Relaxed structures: In0.25Ga0.75N/Al0.5Ga0.5N on GaN(0001)

Each layer is strained to the substrate's lattice, and an alloy is one quasirandom cell.

A superlattice of the two layers (Al14Ga28In6N48), relaxed in r2SCAN:
96
Lattice="6.364 0 0 -3.182 5.5114 0 0 0 31.3746" pbc="T T T"
N 1.702 0.882 0.573
N 0.007 3.795 0.602
N 4.685 0.887 0.656
N 3.192 3.674 0.654
Ga 3.179 1.839 1.347
Ga -1.583 4.621 1.295
Ga 1.6 4.607 1.315
In 0.028 1.847 1.353
N -1.658 4.664 3.248
N 1.678 4.65 3.277
N 0.023 1.76 3.448
N 3.179 1.836 3.353
Ga 4.788 0.92 4.012
Ga 3.204 3.7 3.954
Ga 1.593 0.901 4.054
In -0.005 3.718 4.119
N 3.295 3.736 5.903
N 1.514 0.855 6.039
N 4.87 0.962 5.953
N -0.076 3.627 6.237
Ga -0.001 1.805 6.779
In 3.194 1.852 6.78
Ga -1.614 4.593 6.79
In 1.651 4.603 6.847
N -0.012 1.817 8.803
N -1.622 4.584 8.787
N 3.178 1.845 8.917
N 1.6 4.585 8.969
Ga 1.586 0.899 9.476
Ga 4.761 0.92 9.53
Ga -0.028 3.671 9.472
Ga 3.191 3.669 9.564
N 1.675 0.861 11.419
N -0.019 3.77 11.439
N 4.674 0.875 11.459
N 3.18 3.662 11.522
Ga -1.602 4.604 12.143
Ga 1.582 4.6 12.129
In 0.002 1.824 12.199
Ga 3.167 1.819 12.164
N 1.673 4.648 14.095
N -1.69 4.654 14.094
N 3.168 1.826 14.167
N -0.004 1.732 14.3
Ga 3.177 3.679 14.809
Ga 1.593 0.898 14.885
Ga 4.753 0.903 14.869
In -0.011 3.712 14.902
N 4.758 0.942 16.849
N 3.216 3.648 16.806
N 1.591 0.897 16.869
N -0.045 3.65 17.018
Al 3.172 1.832 17.438
Al -0.005 1.81 17.47
Al -1.614 4.589 17.494
Ga 1.607 4.586 17.486
N 3.139 1.857 19.333
N 0.028 1.833 19.363
N -1.614 4.591 19.388
N 1.598 4.551 19.425
Al -0.013 3.663 19.946
Al 1.589 0.914 19.967
Ga 4.759 0.922 19.985
Al 3.181 3.66 19.985
N -0.006 3.67 21.839
N 1.63 0.935 21.862
N 4.731 0.936 21.93
N 3.181 3.624 21.87
Ga 0.007 1.836 22.5
Al 3.171 1.839 22.516
Ga -1.595 4.589 22.499
Ga 1.588 4.579 22.51
N 0.005 1.838 24.443
N 3.175 1.878 24.413
N -1.625 4.577 24.454
N 1.624 4.572 24.47
Ga 1.596 0.92 25.082
Ga 4.767 0.926 25.068
Ga -0.005 3.675 25.08
Al 3.186 3.669 25.06
N 1.595 0.922 27.045
N 4.777 0.965 27.026
N -0.034 3.658 27.03
N 3.226 3.656 26.953
Al 0.006 1.843 27.619
Al 3.184 1.854 27.592
Al -1.597 4.592 27.602
Ga 1.607 4.589 27.597
N 0.039 1.868 29.516
N 3.153 1.88 29.474
N -1.596 4.595 29.498
N 1.607 4.558 29.538
Al 1.615 0.921 30.075
Ga 4.758 0.929 30.103
Al 0 3.7 30.098
Al 3.194 3.677 30.12

A superlattice of the two layers (Al12Ga29In7N48), relaxed in r2SCAN:
96
Lattice="6.364 0 0 -3.182 5.5114 0 0 0 31.3746" pbc="T T T"
N 0.022 1.748 0.626
N 1.677 4.641 0.65
N -1.66 4.657 0.62
N 3.178 1.837 0.655
Ga 1.582 0.914 1.34
Ga 4.797 0.931 1.294
Ga 3.205 3.69 1.294
In -0.007 3.672 1.413
N 4.888 0.989 3.229
N 3.3 3.74 3.222
N 1.509 0.874 3.32
N -0.072 3.634 3.527
Ga 0.006 1.82 4.081
In 3.2 1.852 4.063
Ga -1.607 4.609 4.072
In 1.651 4.625 4.117
N -0.004 1.829 6.086
N -1.613 4.599 6.058
N 3.189 1.857 6.191
N 1.61 4.6 6.235
Ga 1.597 0.912 6.746
Ga -0.017 3.687 6.733
Ga 4.768 0.93 6.804
Ga 3.2 3.683 6.828
N 1.688 0.874 8.678
N 4.684 0.888 8.728
N -0.008 3.789 8.686
N 3.189 3.673 8.784
In 0.017 1.847 9.439
Ga 3.176 1.829 9.427
Ga -1.587 4.616 9.391
Ga 1.588 4.609 9.388
N 1.669 4.647 11.348
N -1.663 4.661 11.329
N 3.174 1.83 11.426
N 0.017 1.756 11.527
Ga 3.198 3.696 12.019
Ga 1.589 0.897 12.124
Ga 4.781 0.916 12.081
In -0.011 3.714 12.189
N 4.867 0.962 14.015
N 3.296 3.733 13.963
N 1.512 0.848 14.095
N -0.084 3.624 14.301
Ga 0.001 1.8 14.832
In 3.188 1.848 14.832
Ga -1.618 4.593 14.859
In 1.647 4.6 14.891
N 0.022 1.826 16.834
N -1.622 4.583 16.864
N 3.136 1.851 16.968
N 1.592 4.542 17.01
Al 1.572 0.9 17.481
Ga 4.77 0.917 17.528
Al -0.026 3.651 17.452
Al 3.183 3.663 17.532
N -0.023 3.656 19.344
N 1.611 0.922 19.373
N 3.179 3.622 19.404
N 4.729 0.929 19.461
Ga -0.002 1.828 20.021
Al 3.161 1.83 20.02
Ga -1.602 4.581 20.02
Ga 1.576 4.568 20.017
N 3.165 1.869 21.913
N -0.002 1.831 21.952
N -1.632 4.568 21.962
N 1.614 4.561 21.971
Ga 1.59 0.911 22.579
Ga 4.757 0.916 22.562
Ga -0.012 3.669 22.582
Al 3.177 3.659 22.558
N 3.218 3.648 24.448
N 1.589 0.912 24.531
N 4.769 0.956 24.511
N -0.041 3.651 24.522
Al -0.001 1.833 25.092
Al 3.177 1.842 25.076
Al -1.602 4.586 25.092
Ga 1.598 4.583 25.087
N 0.034 1.855 26.973
N 3.146 1.864 26.951
N -1.597 4.591 26.985
N 1.596 4.552 27.025
Al 1.598 0.922 27.555
Ga 4.764 0.929 27.581
Al -0.005 3.671 27.57
Al 3.188 3.664 27.582
N 1.642 0.946 29.438
N 4.736 0.946 29.516
N 3.19 3.625 29.464
N 0.003 3.676 29.453
Ga 0.019 1.828 30.082
Al 3.177 1.84 30.114
Ga -1.593 4.609 30.073
Ga 1.606 4.592 30.092
